Relaxed structures: amorphous Sb44S39Te17

A learned potential made each cell by melting and quenching, and DFT then relaxed it at 0 K.

A cell of the glass, with its volume free (39 S, 44 Sb and 17 Te atoms), relaxed in r2SCAN+rVV10:
100
Lattice="14.3697 0 0 0 14.3697 0 0 0 14.3697" pbc="T T T"
Te 13.97 2.696 0.099
Te 7.331 8.303 0.299
S 3.512 2.019 0.519
Sb 10.831 8.29 0.734
S 3.796 12.906 0.721
Sb 5.349 10.497 0.769
S 13.064 9.305 0.972
Sb 2.02 3.878 1.055
Te 11.366 14.127 1.431
Sb 7.679 12.725 1.46
S 6.773 0.611 1.707
Sb 1.642 12.225 1.713
S 4.519 6.067 1.868
Sb 2.456 7.415 1.926
S 0.962 0.244 2.056
Sb 8.838 1.967 2.073
Sb 7.696 4.623 2.565
Sb 12.656 5.495 2.619
S 11.441 3.382 2.921
S 10.694 7.039 2.922
S 3.364 9.334 3.189
S 9.558 10.093 3.362
Sb 13.292 0.133 3.482
S 13.216 12.05 3.707
S 4.883 12.68 3.709
Te 5.669 3.136 3.848
Sb 9.146 12.519 3.959
S 0.548 2.879 4.122
Sb 2.58 1.437 4.221
S 9.155 1.261 4.478
Sb 2.652 11.945 4.483
S 2.751 5.922 4.661
Te 13.759 8.902 4.746
Te 6.14 7.695 5.025
Sb 10.788 8.87 5.148
S 12.841 5.393 5.294
Sb 11.317 3.415 5.388
Sb 6.512 12.026 5.468
Sb 3.405 8.488 5.628
S 1.694 14 5.611
Te 8.967 4.976 5.758
Sb 4.605 4.913 5.916
Sb 7.552 2.424 6.143
Sb 0.965 4.149 6.173
Sb 13.481 11.758 6.152
S 3.108 2.726 6.416
S 6.023 14.24 6.507
S 11.234 10.848 6.743
S 12.324 14.099 6.701
S 4.137 10.675 6.954
Sb 7.763 8.628 7.133
Sb 14.298 7.593 7.196
Sb 10.043 13.301 7.37
S 13.836 2.62 7.69
Te 9.888 1.825 8.23
Te 11.621 7.319 8.166
S 0.443 9.74 8.272
Te 3.834 7.114 8.387
Sb 6.934 6.304 8.649
Sb 5.695 9.997 8.738
Te 5.45 3.076 8.871
S 7.325 11.929 8.95
Sb 6.006 14.007 9.035
Sb 12.677 0.2 9.32
Sb 13.851 4.509 9.254
Sb 2.179 0.474 9.372
S 0.363 13.163 9.356
S 3.763 12.89 9.493
S 10.938 12.787 9.61
S 1.826 3.835 9.781
Te 9.361 5.155 9.884
Sb 2.135 9.302 9.995
Sb 11.714 9.469 10.073
S 9.234 9.341 10.304
Sb 8.707 0.931 10.605
Sb 3.047 5.642 10.832
S 1.058 7.193 10.758
S 6.474 7.337 10.89
Sb 7.284 3.418 10.962
S 12.538 3.411 11.007
S 1.844 0.889 11.812
Sb 8.778 7.41 11.783
S 12.06 7.865 11.936
Te 0.317 10.846 11.864
S 12.543 0.01 12.246
S 5.351 0.342 12.381
Te 5.825 11.008 12.4
Sb 3.821 2.281 12.474
Sb 3.663 12.865 12.486
Sb 13.602 4.856 12.772
Sb 10.485 1.174 13.042
Sb 8.877 13.042 13.131
Sb 14.171 8.433 13.224
S 10.666 11.359 13.15
S 2.234 5.343 13.503
Sb 5.251 6.465 13.916
Sb 12.727 12.482 13.886
Te 3.089 8.968 14.014
Te 6.966 4.132 14.218
Te 11.211 5.488 14.298

A cell of the glass, with its volume free (39 S, 44 Sb and 17 Te atoms), relaxed in r2SCAN+rVV10:
100
Lattice="14.3612 0 0 0 14.3612 0 0 0 14.3612" pbc="T T T"
Sb 5.287 2.087 0.007
S 13.786 3.659 0.311
S 7.713 2.194 0.37
Sb 9.361 11.865 0.424
S 5.902 9.802 0.638
Te 7.962 7.242 0.725
Sb 4.313 11.649 0.698
Sb 1.774 4.881 0.889
Sb 13.597 11.203 0.986
S 5.925 13.498 1.292
S 11.063 13.487 1.317
Sb 9.3 4.305 1.494
Sb 0.57 0.671 1.618
S 0.345 9.168 1.731
Te 3.683 7.333 1.921
Sb 5.953 5.616 2.035
S 1.422 12.776 2.181
Te 11.346 6.086 2.599
Sb 8.677 0.569 2.686
S 8.641 11.175 2.682
Te 2.706 2.104 2.789
S 10.343 2.427 2.768
S 0.676 5.63 2.987
Sb 10.127 9.244 3.012
Sb 13.157 4.009 3.104
S 3.894 11.043 3.053
Sb 5.093 13.919 3.595
Te 12.115 11.166 3.828
S 6.664 1.526 3.95
Sb 5.841 9.646 3.857
S 13.779 0.772 4.116
Sb 13.99 8.977 4.139
Te 7.322 6.091 4.458
Sb 2.873 7.138 4.691
Sb 0.495 12.613 4.664
S 9.786 14.152 4.797
S 3.698 4.79 4.854
S 1.414 10.29 5.164
Sb 1.385 1.714 5.305
Te 6.727 12.139 5.274
S 4.616 8.585 5.738
Te 9.031 8.86 5.766
S 2.358 13.821 5.788
Sb 10.927 6.262 6.025
Te 13.231 4.357 6.09
Sb 9.272 3.571 6.251
Sb 8.099 0.663 6.394
Sb 11.619 1.884 6.38
Sb 5.593 4.495 6.36
Sb 10.942 10.75 6.919
S 12.709 9.027 7.15
Sb 4.628 11.906 7.275
Te 13.496 12.928 7.634
Te 3.576 2.446 7.87
S 2.31 6.301 7.947
S 9.35 13.401 8.027
Sb 0.111 10.349 8.302
Te 6.534 10.089 8.385
Sb 1.399 4.078 8.546
Sb 4.758 6.323 8.547
S 10.988 6.329 8.566
S 5.606 13.729 8.589
Te 12.121 1.954 9.229
Sb 9.323 3.744 9.154
S 7.553 1.963 9.326
Sb 9.037 7.621 9.314
S 7.477 5.489 9.494
Sb 7.503 12.442 9.645
Te 10.219 10.437 9.721
S 2.771 11.687 9.727
Sb 11.336 13.614 9.654
Sb 13.945 6.946 10.241
S 1.27 0.223 10.346
Sb 4.739 3.951 10.28
Sb 4.091 9.824 10.646
S 2.272 4.151 10.938
Sb 13.135 10.806 10.89
S 12.993 4.937 11.294
Sb 2.173 6.724 11.709
S 9.696 7.434 11.684
Sb 2.873 13.326 11.691
Sb 7.754 2.255 11.813
S 6.094 7.8 11.775
S 13.074 8.55 11.872
S 5.581 11.384 11.88
Te 9.431 14.318 12.097
S 5.647 1.011 12.176
Sb 0.338 1.601 12.153
Sb 7.798 5.994 12.387
S 2.606 9.473 12.718
Sb 0.982 11.33 12.777
S 13.188 14.057 12.818
Sb 7.176 9.679 12.904
Te 4.851 4.75 13.284
S 10.353 4.145 13.579
Sb 12.483 5.576 13.641
S 2.1 0.979 13.767
S 0.883 6.681 13.78
Sb 11.371 0.924 13.983
Te 11.149 9.772 14.279

A cell of the glass, with its volume free (39 S, 44 Sb and 17 Te atoms), relaxed in r2SCAN+rVV10:
100
Lattice="14.4236 0 0 0 14.4236 0 0 0 14.4236" pbc="T T T"
Sb 13.604 14.321 0.456
S 13.973 7.61 0.813
Sb 10.941 3.511 0.9
Sb 6.143 0.036 0.96
Sb 9.141 7.893 1.019
Te 10.867 10.197 1.016
S 2.035 4.956 1.126
Sb 2.708 8.494 1.064
Te 5.019 10.231 1.084
Sb 5.764 4.301 1.171
S 13.344 2.939 1.271
S 8.124 4.794 1.518
S 1.159 0.128 1.904
Te 8.217 12.78 1.879
S 12.246 13.702 2.416
Te 1.245 10.514 2.498
S 4.435 13.705 2.594
Te 10.883 6.449 2.821
Sb 13.007 8.469 2.945
S 7.694 8.695 2.895
S 10.614 2.666 3.23
S 7.031 1.907 3.437
Sb 5.384 11.619 3.535
Sb 1.919 4.815 3.554
Sb 14.298 13.712 3.838
S 3.308 2.826 3.891
Sb 8.531 3.848 3.919
Sb 13.459 4.654 3.923
Sb 8.683 0.147 4.125
Sb 4.272 7.847 4.378
S 14.207 6.981 4.522
S 14.176 1.573 4.824
Sb 9.254 8.658 4.782
Sb 2.922 10.419 4.76
Sb 11.59 11.127 5.39
S 7.931 10.668 5.495
S 7.04 13.555 5.693
Sb 4.499 3.882 5.853
S 13.855 10.399 5.89
Te 3.113 13.994 5.867
Sb 12.082 1.771 6.082
S 11.415 13.507 6.071
Sb 2.793 6.315 6.316
S 13.225 4.175 6.421
Te 7.877 6.853 6.448
Sb 6.246 1.284 6.607
Te 8.826 2.382 6.807
Sb 5.685 8.617 6.837
Sb 2.415 2.124 6.895
Sb 11.548 6.042 7.02
S 10.778 10.181 7.538
Sb 8.697 11.579 7.663
S 4.548 6.821 8.109
S 13.273 7.258 8.206
Te 2.217 9.852 8.347
Sb 13.866 10.303 8.379
S 14.124 12.821 8.55
S 12.431 1.464 8.569
S 5.404 12.734 8.621
Sb 2.968 13.13 8.686
Sb 11.792 13.522 8.884
S 5.522 3.755 9.05
Sb 7.962 4.51 9.012
S 10.904 4.917 9.043
S 3.29 1.276 9.148
S 7.559 9.972 9.19
Te 0.746 4.095 9.36
Sb 5.872 1.321 9.531
Sb 2.087 7.394 10.019
S 8.639 2.487 10.373
Sb 12.994 5.969 10.419
Sb 6.36 11.605 10.729
S 8.277 13.173 10.847
Sb 9.505 8.544 10.913
Sb 13.798 1.931 11.06
S 7.698 6.153 11.085
S 11.055 10.574 11.089
S 0.063 8.07 11.207
Te 4.306 8.799 11.364
Sb 2.652 3.61 11.459
S 12.257 13.882 11.524
Sb 14.097 12.163 11.66
Sb 5.311 5.905 11.785
Te 1.992 13.738 11.859
S 12.305 3.5 12.038
S 2.369 5.783 12.439
Sb 8.738 3.493 12.59
Sb 9.695 12.004 12.571
Te 10.992 6.859 12.819
Te 7.835 9.742 12.894
Te 5.917 3.006 13.033
Sb 2.236 9.921 12.968
S 1.144 2.485 13.128
S 5.358 13.195 13.34
Sb 12.701 9.023 13.578
Te 9.682 1.257 14.041
Sb 0.01 4.537 14.07
S 13.91 11.908 14.137
Sb 3.234 12.308 14.319
Te 5.559 6.869 14.418

A cell of the glass, with its volume free (39 S, 44 Sb and 17 Te atoms), relaxed in r2SCAN+rVV10:
100
Lattice="14.4572 0 0 0 14.4572 0 0 0 14.4572" pbc="T T T"
Sb 9.653 13.189 0.003
Sb 0.575 7.7 0.363
Sb 11.82 11.236 0.443
Sb 5.027 0.395 0.482
Sb 4.17 10.75 0.553
S 12.56 7.786 0.7
Sb 8.183 2.966 0.804
Sb 1.961 3.083 0.905
Sb 12.953 0.975 0.985
S 6.362 11.205 1.618
S 4.986 2.435 1.839
Te 9.809 5.514 1.799
Te 9.958 9.91 2.157
S 0.527 0.63 2.264
Sb 9.087 0.139 2.503
Sb 1.955 12.369 2.563
Te 0.336 4.777 2.776
S 3.194 10.159 2.753
S 13.98 9.667 3.028
S 12.323 12.944 2.994
S 6.745 13.997 3.129
S 4.199 5.442 3.172
Sb 6.209 8.536 3.432
Te 11.745 2.429 3.507
Sb 10.152 12.185 3.889
Sb 2.185 6.639 3.982
Sb 5.482 1.463 4.076
S 7.494 6.44 4.117
Sb 12.161 8.463 4.169
S 7.254 3.098 4.426
Sb 14.102 11.743 4.362
Sb 14.378 2.056 4.543
S 2.983 13.493 4.558
Sb 12.221 5.094 4.71
S 7.814 9.82 4.778
S 4.647 8.178 5.337
Sb 4.83 12.008 5.35
Sb 5.226 5.723 5.422
S 13.629 7.235 5.845
Sb 8.824 7.71 5.84
S 13.546 0.205 6.113
S 9.582 0.727 6.134
Te 11.587 10.425 6.13
S 2.549 5.526 6.221
S 13.716 3.959 6.387
Te 1.539 9.677 6.354
S 2.45 1.82 6.501
Sb 7.807 2.387 6.79
Te 9.719 4.709 6.765
Sb 8.502 13.087 6.797
Te 5.836 14.05 7.165
Sb 0.933 0.253 7.709
Sb 3.143 11.627 7.671
S 7.258 7.637 7.777
Sb 13.598 8.744 7.88
Sb 6.752 10.086 7.877
Sb 2.787 7.412 8.005
Sb 12.335 2.73 8.099
S 5.259 3.664 8.078
Sb 2.878 3.218 8.531
S 4.561 10.051 9.007
S 0.688 7.015 9.085
S 14.452 2.016 9.207
Te 10.603 8.578 9.291
Te 9.468 12.957 9.443
Sb 9.614 5.491 9.65
S 3.297 1.11 9.775
Te 8.696 2.653 9.946
Te 12.326 4.855 9.982
Sb 8.389 10.441 10.353
Sb 6.143 4.064 10.482
S 13.751 10.308 10.622
Te 3.886 6.216 10.768
S 11.909 1.175 11.326
Sb 5.28 1.286 11.266
Te 2.584 12.235 11.305
Sb 12.749 13.306 11.379
S 7.179 7.852 11.618
Sb 1.423 9.658 11.648
Sb 12.06 8.709 11.743
Sb 0.902 14.438 11.901
Sb 5.013 8.931 11.976
Sb 9.601 0.89 12.141
Sb 1.701 4.977 12.072
Te 6.172 11.763 12.149
S 0.189 6.901 12.502
S 10.035 6.585 12.614
S 10.717 10.52 12.713
S 3.711 1.592 13.174
S 13.903 13.336 13.62
Te 14.141 2.86 13.696
Te 6.483 4.727 13.72
S 7.12 0.959 13.815
S 10.174 2.647 13.828
Sb 8.004 7.085 13.982
S 0.842 10.045 14.02
S 2.818 5.139 14.201
Sb 11.717 5.61 14.224
Sb 7.949 10.825 14.218
S 4.675 8.393 14.372

A cell of the glass, with its volume free (39 S, 44 Sb and 17 Te atoms), relaxed in r2SCAN+rVV10:
100
Lattice="14.403 0 0 0 14.403 0 0 0 14.403" pbc="T T T"
Sb 12.931 2.954 0.286
Sb 10.109 6.246 0.295
Te 3.786 4.377 0.827
Sb 4.1 1.516 1.042
Te 5.122 12.441 1.101
S 1.562 1.285 1.282
Sb 8.52 2.075 1.413
S 2.592 9.913 1.39
S 8.833 13.877 1.354
Sb 2.167 7.44 1.603
S 6.167 8.659 1.595
Sb 7.937 10.354 1.645
S 13.437 12.093 1.728
Te 7.829 5.314 1.784
Te 10.263 8.671 1.923
S 12.638 1.365 2.166
Te 13.841 7.984 2.505
S 11.56 4.679 2.587
S 0.851 4.531 2.943
Sb 4.554 9.914 2.952
S 6.791 1.465 3.151
Sb 0.895 12.301 3.39
Sb 1.058 2.089 3.522
S 3.509 7.586 3.625
Sb 11.085 2.576 3.753
S 3.521 2.29 4.077
Sb 7.11 12.861 4.104
Sb 13.435 5.627 4.25
Sb 9.066 6.215 4.189
Sb 6.374 3.528 4.372
S 11.19 10.686 4.502
Sb 0.809 9.724 4.714
S 6.857 7.12 4.795
S 7.586 10.606 4.983
Te 13.428 13.646 5.127
S 8.677 3.956 5.236
Te 9.36 13.956 5.419
Sb 3.135 5.542 5.574
S 12.539 3.106 5.754
S 0.896 6.379 6.155
S 5.609 13.336 6.159
Sb 12.876 10.437 6.283
Sb 9.614 11.24 6.324
Sb 3.824 1.399 6.415
S 6.127 2.371 6.547
Te 2.354 11.59 6.46
S 12.135 8.043 6.584
Sb 6.562 6.412 7.14
S 4.197 7.204 7.078
Sb 0.861 14.117 7.189
Sb 10.675 2.98 7.608
Sb 5.364 11.201 7.61
Te 3.036 3.696 7.846
S 7.41 8.613 7.836
S 10.166 5.457 7.868
Sb 7.266 14.318 7.885
Sb 1.487 8.9 8.334
Te 11.162 13.935 8.443
Sb 0.294 2.728 8.53
S 7.507 12.017 8.695
Sb 0.583 5.987 8.77
Sb 12.435 7.499 8.957
S 4.984 0.493 9.136
Sb 13.7 13.474 9.481
S 12.15 3.252 9.611
Sb 3.831 12.741 9.687
Te 13.795 10.082 9.77
Te 8.433 2.603 9.996
Te 3.668 9.382 10.072
S 7.273 6.045 10.246
Te 9.974 9.586 10.179
Sb 9.625 5.23 10.297
Sb 7.344 8.536 10.314
S 1.411 1.635 10.425
Sb 10.959 1.337 11.019
Sb 4.642 3.995 10.997
S 0.296 4.952 11.422
Sb 3.049 6.989 11.507
S 5.381 12.255 11.537
Sb 5.872 1.456 11.755
S 9.798 13.536 12.218
Sb 2.152 3.12 12.318
S 12.108 7.169 12.376
S 12.523 11.562 12.695
S 1.293 8.207 12.78
Te 13.459 0.739 12.93
S 3.682 0.928 12.981
Sb 10.478 9.239 12.967
Te 1.714 12.526 13.027
S 4.841 7.385 13.096
S 8.713 7.432 13.065
Sb 4.054 10.982 13.269
Te 10.387 3.16 13.405
Sb 5.834 5.11 13.4
Sb 14.16 6.346 13.376
S 8.123 10.816 13.604
Sb 7.649 13.303 13.685
Sb 11.502 13.383 14.061
S 6.69 2.215 14.151
Sb 14.311 10.749 14.242

A cell of the glass, with its volume free (39 S, 44 Sb and 17 Te atoms), relaxed in r2SCAN+rVV10:
100
Lattice="14.4462 0 0 0 14.4462 0 0 0 14.4462" pbc="T T T"
Te 0.321 6.009 0.131
S 9.605 14.218 0.294
Te 1.902 11.207 0.411
Sb 3.317 3.496 0.518
Sb 10.715 11.49 0.558
Te 7.551 5.221 0.787
Sb 0.544 2.584 0.922
Sb 3.939 7.9 0.901
Te 12.638 9.323 0.946
S 12.491 13.009 1.244
Te 11.653 5.042 1.368
S 1.12 0.243 1.501
Sb 9.515 7.199 1.619
Sb 9.803 2.944 2.136
S 7.415 8.98 2.137
Sb 14.058 11.401 2.228
Sb 5.831 6.511 2.628
S 2.152 7.926 2.718
Te 4.708 3.838 2.93
Sb 6.159 12.339 3.134
S 7.55 1.179 3.31
Te 11.84 1.342 3.269
S 4.412 14.049 3.42
Sb 13.545 7.548 3.49
S 0.762 3.186 3.603
S 4.527 10.563 3.587
Sb 2.756 12.301 3.899
Te 9.337 4.609 4.353
S 11.282 7.763 4.476
Sb 9.019 13.984 4.455
Sb 12.978 3.576 4.685
Sb 2.851 6.596 4.678
S 14.294 9.554 4.799
S 11.206 11.448 4.819
S 14.162 13.654 4.8
Sb 2.482 2.129 5.248
Sb 7.204 2.91 5.183
S 7.263 12.42 5.327
Te 0.288 6.176 5.812
Sb 12.15 9.5 6.059
Sb 3.453 9.005 6.18
Sb 12.22 13.203 6.233
Te 6.121 8.101 6.303
S 2.767 12.468 6.347
Sb 1.174 14.364 6.679
Te 9.064 1.223 6.775
S 13.535 2.349 6.784
Te 4.958 1.196 6.945
Sb 1.187 3.672 7.444
S 4.047 4.785 7.482
Sb 9.385 7.093 7.621
S 13.524 11.635 7.667
Te 7.721 4.824 7.864
Te 11.75 5.72 8.088
Sb 5.657 13.116 8.115
Te 9.494 11.125 8.231
S 2.944 8.023 8.384
Sb 5.393 6.613 8.606
Sb 14.183 8.383 8.809
Sb 11.18 2.952 8.851
Sb 4.365 2.915 9.159
S 2.033 2.15 9.276
Sb 1.927 10.298 9.342
Sb 8.139 14.271 9.377
S 11.669 0.138 9.621
S 6.004 10.502 9.847
Sb 12.157 11.571 9.832
S 8.418 7.638 9.889
S 12.294 9.098 10.245
Te 3.847 13.653 10.218
S 7.285 1.968 10.308
S 13.077 3.249 10.444
Te 0.704 6.383 10.539
Sb 8.37 10.038 10.54
Sb 8.983 3.737 10.698
Sb 13.739 0.829 10.777
S 0.252 11.912 10.957
S 2.815 9.602 11.549
S 5.424 4.969 11.777
Sb 5.129 11.727 11.836
S 7.359 13.055 11.88
S 11.312 5.786 12.058
Sb 10.492 14.237 12.288
Sb 7.356 6.186 12.436
Sb 13.274 7.252 12.442
Sb 0.621 10.112 12.588
S 11.03 11.704 12.553
S 9.992 2.647 12.774
Sb 4.617 1.884 12.878
S 1.322 2.09 12.872
S 12.752 0.526 13.026
Sb 12.197 3.719 13.018
S 5.999 8.225 13.122
Sb 2.946 5.902 13.415
Sb 1.558 14.107 13.602
S 9.63 8.312 13.815
S 4.051 14.153 13.927
S 6.825 1.866 14.007
Sb 7.192 13.926 14.25
Sb 7.634 9.705 14.281
